Relaxed structures: I-42m Cu2CdGeTe4(001) on I-4 ZnAl2Te4(100)

2 cells of Cu2CdGeTe4(001) on 1 of ZnAl2Te4(100), with [010] along [010]; the film is strained by −2.4% and −3.8% in the plane and +4.2% along its normal. The learned potential PET-MAD placed the film on the substrate, for up to three pairs of terminations. DFT then relaxed up to 6 Å on each side of the interface, with the rest of the substrate held and the rest of the film rigid, and the same atoms of each slab alone.

The interface (12 Al, 8 Cd, 16 Cu, 8 Ge, 56 Te and 6 Zn atoms), relaxed in r2SCAN+rVV10:
106
Lattice="6.006 0 0 0 11.8358 0 0 0 57.6" pbc="T T F"
Te 4.556 7.337 7.247
Te 1.445 10.41 7.33
Al 5.968 8.815 8.752
Zn 3.402 6.426 9.274
Al 2.594 11.357 9.344
Te 1.428 1.603 10.352
Te 4.589 4.353 10.382
Te 1.482 7.556 10.582
Te 4.514 10.209 10.573
Zn 6.002 0.029 11.991
Al 3.015 2.972 11.983
Al 0.005 5.905 11.978
Te 4.437 7.488 13.392
Te 1.59 10.266 13.412
Te 1.413 4.348 13.548
Te 4.572 1.57 13.568
Al 3.003 0 14.981
Zn 3.003 5.918 14.981
Al 0 8.877 14.981
Te 1.434 1.57 16.395
Te 4.593 4.348 16.415
Te 1.569 7.488 16.571
Te 4.416 10.266 16.551
Zn 0 0 17.984
Al 3.003 2.959 17.984
Al 0 5.918 17.984
Te 4.437 7.488 19.398
Te 1.59 10.266 19.418
Te 4.572 1.57 19.574
Te 1.413 4.348 19.554
Zn 2.973 5.971 20.972
Al 6 8.884 20.987
Al 3.014 11.809 20.989
Te 1.563 1.639 22.389
Te 4.441 4.308 22.408
Te 1.567 7.535 22.635
Te 4.416 10.243 22.592
Zn 5.678 0.461 23.648
Al 0.358 5.454 23.609
Al 3.038 2.911 24.235
Te 4.479 1.346 25.681
Te 1.528 4.528 25.654
Cu 5.954 2.969 27.09
Te 1.798 7.367 28.25
Cu 5.969 8.916 28.182
Te 4.127 10.455 28.25
Te 1.642 1.509 28.285
Te 4.302 4.483 28.282
Cd 5.934 0.027 29.904
Cd 0.003 5.96 29.912
Ge 2.972 2.993 29.959
Ge 2.971 8.909 30.017
Te 4.393 1.585 31.654
Te 1.545 4.396 31.653
Te 4.42 7.493 31.663
Te 1.514 10.323 31.658
Cu 5.971 2.988 33.049
Cu 5.971 8.906 33.049
Cu 2.967 0.032 33.056
Cu 2.967 5.95 33.056
Te 1.389 1.436 34.467
Te 4.556 4.552 34.465
Te 1.389 7.354 34.467
Te 4.556 10.47 34.465
Ge 5.974 0.035 36.161
Cd 2.973 2.994 36.163
Ge 5.974 5.953 36.161
Cd 2.973 8.912 36.163
Te 4.551 1.432 37.857
Te 1.383 4.548 37.855
Te 4.551 7.35 37.857
Te 1.383 10.466 37.855
Cu 2.968 0.029 39.268
Cu 5.97 2.991 39.276
Cu 2.968 5.947 39.268
Cu 5.97 8.909 39.276
Te 1.553 1.593 40.685
Te 4.393 4.395 40.687
Te 1.553 7.511 40.685
Te 4.393 10.313 40.687
Cd 5.976 0.035 42.383
Ge 2.971 2.994 42.381
Cd 5.976 5.953 42.383
Ge 2.971 8.912 42.381
Te 4.386 1.589 44.075
Te 1.548 4.391 44.077
Te 4.386 7.507 44.075
Te 1.548 10.309 44.077
Cu 2.967 0.032 45.496
Cu 5.971 2.988 45.488
Cu 2.967 5.95 45.496
Cu 5.971 8.906 45.488
Te 1.42 1.449 46.899
Te 4.519 4.534 46.896
Te 1.42 7.367 46.899
Te 4.519 10.451 46.896
Ge 5.971 0.033 48.546
Ge 5.971 5.951 48.546
Cd 2.974 2.988 48.693
Cd 2.974 8.906 48.693
Cu 2.969 0.033 50.339
Te 4.806 1.578 50.296
Te 1.135 4.404 50.289
Cu 2.969 5.951 50.339
Te 4.806 7.496 50.296
Te 1.135 10.322 50.289

The strained slab of I-42m Cu2CdGeTe4(001) alone (8 Cd, 16 Cu, 8 Ge and 32 Te atoms), relaxed in r2SCAN+rVV10:
64
Lattice="6.006 0 0 0 11.8358 0 0 0 35.84" pbc="T T F"
Cu 5.973 2.99 6.843
Cu 5.974 8.909 6.844
Te 1.792 1.445 6.893
Te 4.151 4.539 6.894
Te 1.792 7.363 6.894
Te 4.151 10.457 6.895
Cd 5.975 0.034 8.52
Cd 5.975 5.952 8.52
Ge 2.971 2.992 8.652
Ge 2.971 8.91 8.652
Te 4.422 1.575 10.303
Te 1.517 4.406 10.303
Te 4.422 7.493 10.303
Te 1.517 10.323 10.303
Cu 2.968 0.033 11.706
Cu 5.972 2.989 11.698
Cu 2.968 5.95 11.706
Cu 5.972 8.906 11.698
Te 1.39 1.437 13.117
Te 4.557 4.552 13.115
Te 1.39 7.355 13.117
Te 4.557 10.47 13.115
Ge 5.975 0.036 14.81
Cd 2.974 2.995 14.813
Ge 5.975 5.954 14.81
Cd 2.974 8.912 14.813
Te 4.552 1.433 16.507
Te 1.384 4.548 16.505
Te 4.552 7.351 16.507
Te 1.384 10.466 16.505
Cu 2.969 0.03 17.918
Cu 5.971 2.992 17.926
Cu 2.969 5.948 17.918
Cu 5.971 8.909 17.926
Te 1.554 1.593 19.334
Te 4.393 4.396 19.337
Te 1.554 7.511 19.334
Te 4.393 10.314 19.337
Cd 5.977 0.036 21.033
Ge 2.972 2.995 21.03
Cd 5.977 5.954 21.033
Ge 2.972 8.912 21.03
Te 4.387 1.589 22.725
Te 1.549 4.392 22.727
Te 4.387 7.507 22.725
Te 1.549 10.31 22.727
Cu 2.968 0.033 24.145
Cu 5.972 2.989 24.138
Cu 2.968 5.95 24.145
Cu 5.972 8.906 24.138
Te 1.421 1.45 25.548
Te 4.52 4.534 25.546
Te 1.421 7.367 25.548
Te 4.52 10.452 25.546
Ge 5.972 0.034 27.195
Ge 5.972 5.952 27.195
Cd 2.974 2.989 27.342
Cd 2.974 8.907 27.342
Te 4.806 1.578 28.946
Te 1.135 4.405 28.938
Te 4.806 7.496 28.946
Te 1.135 10.323 28.938
Cu 2.97 0.034 28.988
Cu 2.97 5.952 28.988
